Relaxed structures: Si0.5Ge0.5/Si0.71875Ge0.28125 on Si0.5Ge0.5(001)

Each layer is strained to the substrate's lattice, and an alloy is one quasirandom cell.

A superlattice of the two layers (Ge33Si63), relaxed in r2SCAN:
96
Lattice="7.8362 0 0 0 7.8362 0 0 0 32.9112" pbc="T T T"
Ge 0.002 0.005 0.7
Ge 3.916 0.008 0.682
Si 0.003 3.913 0.691
Si 3.915 3.911 0.668
Si 1.968 3.933 2.021
Si 5.868 3.894 2.015
Si 5.869 0.024 2.074
Si 1.967 7.821 2.079
Ge 1.984 1.975 3.419
Si 5.852 1.976 3.4
Si 1.985 5.861 3.396
Ge 5.851 5.861 3.407
Si 3.95 1.99 4.792
Ge 7.801 1.991 4.804
Ge 0.034 5.845 4.799
Si 3.888 5.847 4.788
Si 3.919 3.919 6.148
Ge 3.919 7.835 6.146
Si 0 3.919 6.208
Ge 0 7.835 6.212
Ge 1.979 0.032 7.623
Ge 1.976 3.887 7.562
Ge 5.861 3.95 7.562
Ge 5.858 7.804 7.623
Si 1.992 1.978 9.007
Ge 5.846 1.977 9.006
Ge 1.99 5.86 9.006
Si 5.845 5.858 9.007
Ge 0.032 1.991 10.389
Si 3.89 1.992 10.391
Si 3.947 5.844 10.39
Ge 7.804 5.845 10.388
Ge 3.918 7.835 11.747
Si -0.001 3.919 11.805
Si 3.919 3.919 11.76
Ge 0 7.835 11.807
Si 5.867 3.888 13.119
Si 1.969 3.951 13.116
Si 5.859 0.03 13.16
Si 1.977 7.803 13.159
Ge 1.987 1.969 14.484
Si 5.849 1.968 14.503
Si 1.987 5.867 14.507
Ge 5.849 5.869 14.495
Si 3.935 1.987 15.876
Ge 7.816 1.961 15.89
Si 3.897 5.85 15.887
Ge 0.023 5.875 15.902
Ge 3.913 0.005 17.246
Si 3.918 3.913 17.242
Si 0.005 0.006 17.284
Si 0 3.912 17.278
Si 1.941 0.007 18.64
Si 5.895 0.021 18.615
Si 1.964 3.91 18.595
Si 5.872 3.897 18.592
Si 1.96 1.977 19.964
Si 5.877 1.965 19.965
Si 1.957 5.859 19.95
Ge 5.879 5.872 19.97
Si 0.005 1.989 21.304
Si 3.914 1.985 21.305
Si 0.033 5.848 21.323
Si 3.885 5.851 21.314
Ge 0.041 0.003 22.675
Si 3.93 3.921 22.669
Si 7.825 3.915 22.674
Ge 3.877 7.833 22.668
Si 5.877 3.924 24.011
Ge 1.96 3.918 24.063
Si 1.964 7.835 24.11
Ge 5.873 7.83 24.06
Si 1.981 1.945 25.437
Ge 5.854 1.998 25.435
Ge 5.88 5.837 25.46
Si 1.956 5.89 25.461
Ge 0.032 1.963 26.83
Si 3.887 1.988 26.809
Si 3.892 5.849 26.815
Si 0.026 5.872 26.835
Ge 3.911 0.003 28.175
Si 0.018 3.94 28.193
Si 3.898 3.916 28.175
Si 0.006 7.814 28.194
Si 5.899 0.021 29.533
Si 1.959 3.924 29.544
Si 5.875 3.897 29.493
Si 1.935 7.83 29.563
Si 1.951 1.966 30.881
Si 5.884 1.971 30.875
Si 1.957 5.869 30.902
Ge 5.878 5.865 30.879
Si 0.003 1.987 32.229
Si 3.915 1.982 32.207
Si 3.901 5.855 32.242
Si 0.017 5.85 32.254
